Relaxed crystal structures

HgI (I4/mmm), relaxed in r2SCAN+D4:
{"group": "I4/mmm", "cell": {"a": 4.967, "c": 11.753}, "sites": [["Hg", "4e", 0, 0, 0.1112], ["I", "4e", 0, 0, 0.3458]]}

Hg3ZnCl4 (C2/m), relaxed in r2SCAN+D4:
{"group": "C2/m", "cell": {"a": 11.759, "b": 11.407, "c": 6.235, "beta": 98.46}, "sites": [["Hg", "4g", 0, 0.1718, 0], ["Hg", "8j", 0.8165, 0.1665, 0.1948], ["Cl", "8j", 0.6324, 0.1638, 0.3837], ["Zn", "4i", 0.6879, 0, 0.5892], ["Cl", "4i", 0.8804, 0, 0.6007], ["Cl", "4i", 0.6354, 0, 0.911]]}

Hg3CdCl4 (C2/m), relaxed in r2SCAN+D4:
{"group": "C2/m", "cell": {"a": 11.829, "b": 12.008, "c": 6.229, "beta": 99.22}, "sites": [["Hg", "4g", 0, 0.166, 0], ["Hg", "8j", 0.8174, 0.1633, 0.1939], ["Cl", "8j", 0.6291, 0.1778, 0.3748], ["Cd", "4i", 0.6722, 0, 0.5813], ["Cl", "4i", 0.8811, 0, 0.5871], ["Cl", "4i", 0.639, 0, 0.9503]]}

Hg3ZnBr4 (C2/m), relaxed in r2SCAN+D4:
{"group": "C2/m", "cell": {"a": 12.259, "b": 11.768, "c": 6.521, "beta": 96.85}, "sites": [["Hg", "4g", 0, 0.1669, 0], ["Hg", "8j", 0.82, 0.1644, 0.1878], ["Br", "8j", 0.6308, 0.169, 0.3731], ["Zn", "4i", 0.687, 0, 0.5778], ["Br", "4i", 0.8822, 0, 0.5977], ["Br", "4i", 0.6346, 0, 0.9081]]}

Hg3SO4 (C2/m), relaxed in r2SCAN+D4:
{"group": "C2/m", "cell": {"a": 13.075, "b": 8.673, "c": 6.388, "beta": 124.69}, "sites": [["Hg", "4g", 0, 0.2684, 0], ["Hg", "8j", 0.1298, 0.2449, 0.4948], ["O", "8j", 0.1577, 0.1397, 0.8527], ["S", "4i", 0.2386, 0, 0.9635], ["O", "4i", 0.3306, 0, 0.9002], ["O", "4i", 0.2978, 0, 1.242]]}

Hg3MoO4 (C2/m), relaxed in r2SCAN+D4:
{"group": "C2/m", "cell": {"a": 14.481, "b": 7.704, "c": 7.723, "beta": 135.47}, "sites": [["Hg", "4g", 0, 0.2472, 0], ["Hg", "8j", 0.1194, 0.2466, 0.4569], ["O", "8j", 0.1437, 0.1825, 0.7696], ["Mo", "4i", 0.2387, 0, 0.97], ["O", "4i", 0.3883, 0, 1.0588], ["O", "4i", 0.2511, 0, 0.2156]]}
